Relaxed surfaces of PrSi2 (I41/amd)

Miller indices refer to the conventional cell with roughly a = 4.3 Å, c = 13.7 Å. A slab's termination, or an adsorbate's site, needn't be the most stable one. Unless it was free, the lattice is the bulk crystal's, which may come from another functional.

A (112) slab (10 Pr and 20 Si atoms), relaxed in r2SCAN:
30
Lattice="6.0868 0 0 0 7.5018 0 0 0 27.6333" pbc="T T F"
Si 4.518 1.377 7.756
Si 0.047 5.127 7.756
Pr 1.518 2.449 8.387
Pr 3.047 6.2 8.387
Si 4.537 3.543 8.594
Si 0.028 7.294 8.594
Si 1.444 0.201 10.55
Si 3.121 3.952 10.55
Pr 4.569 1.272 11.048
Pr 6.083 5.023 11.048
Si 1.551 2.346 11.487
Si 3.014 6.097 11.487
Si 0.02 2.73 13.339
Si 4.546 6.481 13.339
Pr 1.519 0.047 13.817
Pr 3.046 3.798 13.817
Si 4.546 1.114 14.294
Si 0.02 4.865 14.294
Si 3.014 1.498 16.147
Si 1.551 5.249 16.147
Pr 6.083 2.572 16.585
Pr 4.569 6.323 16.585
Si 3.121 3.643 17.083
Si 1.444 7.394 17.083
Si 0.028 0.302 19.04
Si 4.537 4.053 19.04
Pr 3.047 1.395 19.246
Pr 1.518 5.146 19.246
Si 0.047 2.468 19.877
Si 4.518 6.219 19.877

A (110) slab (20 Pr and 40 Si atoms), relaxed in r2SCAN:
60
Lattice="6.0868 0 0 0 13.7134 0 0 0 30.7771" pbc="T T F"
Si 1.427 2.276 7.879
Si 1.617 4.581 7.879
Pr 4.565 3.428 8.02
Si 3.034 1.117 9.214
Si 0.009 5.739 9.214
Si 6.044 8.058 9.252
Si 3.086 12.512 9.252
Pr 6.061 0.027 9.432
Pr 3.069 6.83 9.432
Si 1.546 9.119 10.714
Si 1.498 11.451 10.714
Si 4.481 2.26 10.844
Si 4.649 4.597 10.844
Pr 1.522 3.428 10.883
Pr 4.565 10.285 10.899
Si 6.068 1.172 12.344
Si 3.063 5.685 12.344
Si 2.987 8.021 12.337
Si 0.056 12.549 12.337
Pr 0.002 6.866 12.367
Pr 3.042 13.704 12.367
Si 4.537 9.117 13.846
Si 4.594 11.453 13.846
Si 1.525 2.261 13.887
Pr 4.565 3.428 13.886
Si 1.519 4.596 13.887
Pr 1.522 10.285 13.886
Pr 0.013 0 15.389
Si 3.071 1.17 15.402
Si 6.059 5.687 15.402
Pr 3.03 6.857 15.389
Si 6.059 8.027 15.375
Si 3.071 12.543 15.375
Si 4.594 2.26 16.931
Pr 1.522 3.428 16.891
Si 4.537 4.596 16.931
Si 1.519 9.117 16.89
Pr 4.565 10.285 16.891
Si 1.525 11.453 16.89
Pr 3.042 0.01 18.41
Si 0.056 1.164 18.44
Si 2.987 5.692 18.44
Pr 0.002 6.847 18.41
Si 3.063 8.029 18.433
Si 6.068 12.541 18.433
Pr 4.565 3.428 19.878
Si 4.649 9.117 19.933
Pr 1.522 10.285 19.894
Si 4.481 11.453 19.933
Si 1.498 2.262 20.063
Si 1.546 4.594 20.063
Pr 3.069 6.883 21.345
Pr 6.061 13.687 21.345
Si 3.086 1.201 21.525
Si 6.044 5.656 21.525
Si 0.009 7.974 21.563
Si 3.034 12.596 21.563
Pr 4.565 10.285 22.757
Si 1.617 9.133 22.898
Si 1.427 11.437 22.898

A (105) slab (10 Pr and 20 Si atoms), relaxed in r2SCAN:
30
Lattice="4.304 0 0 -2.152 12.7591 0 0 0 25.7358" pbc="T T F"
Si 0 4.187 7.733
Pr 2.153 1.755 8.089
Si 2.15 12.161 8.119
Si 2.152 9.73 8.254
Si 2.151 4.952 8.602
Pr -0.001 7.32 8.564
Si 0 0.625 10.13
Pr -0.001 11 10.241
Si 2.151 8.664 10.375
Si 2.151 6.212 10.605
Pr 0 3.729 10.862
Si 2.152 1.29 11.048
Si 2.152 9.807 12.427
Pr -0.002 7.376 12.554
Si 2.152 4.964 12.686
Si 2.152 2.488 13.05
Pr 0.002 0.076 13.182
Si 0.001 10.404 13.309
Si 2.152 6.163 14.688
Pr 0 3.723 14.874
Si 2.153 1.24 15.131
Si 0.001 11.547 15.361
Pr 2.153 9.211 15.495
Si 0 6.827 15.606
Si 2.153 2.5 17.134
Pr 0.001 0.132 17.172
Si 0 10.481 17.482
Pr 2.151 5.697 17.647
Si 0.002 8.05 17.617
Si 0 3.266 18.003

A (103) slab (10 Pr and 20 Si atoms), relaxed in r2SCAN:
30
Lattice="4.304 0 0 -2.152 9.4178 0 0 0 30.4122" pbc="T T F"
Si 2.154 8.093 7.876
Si 0.001 2.825 8.548
Pr 0.002 5.969 8.628
Si 2.154 3.735 9.166
Pr 2.155 0.502 9.287
Si 2.155 7.672 10.118
Si 2.154 5.381 10.883
Pr -0.001 3.078 11.686
Si 2.153 9.373 11.729
Si 2.153 0.774 12.44
Pr 0.002 7.044 12.481
Si 2.152 4.77 13.184
Si 2.15 2.479 14.044
Pr 0 0.116 14.832
Si 2.152 6.404 14.851
Pr 0 4.079 15.581
Si 0 7.208 15.561
Si 2.154 1.716 16.368
Si 0 8.842 17.229
Pr 2.15 6.569 17.931
Si 2.151 3.421 17.972
Pr 0.001 1.117 18.727
Si -0.001 4.24 18.683
Si -0.002 8.232 19.529
Si -0.003 5.94 20.294
Pr 2.149 3.693 21.125
Si 2.15 0.46 21.246
Pr 2.151 7.644 21.784
Si -0.001 1.37 21.865
Si -0.002 5.52 22.536
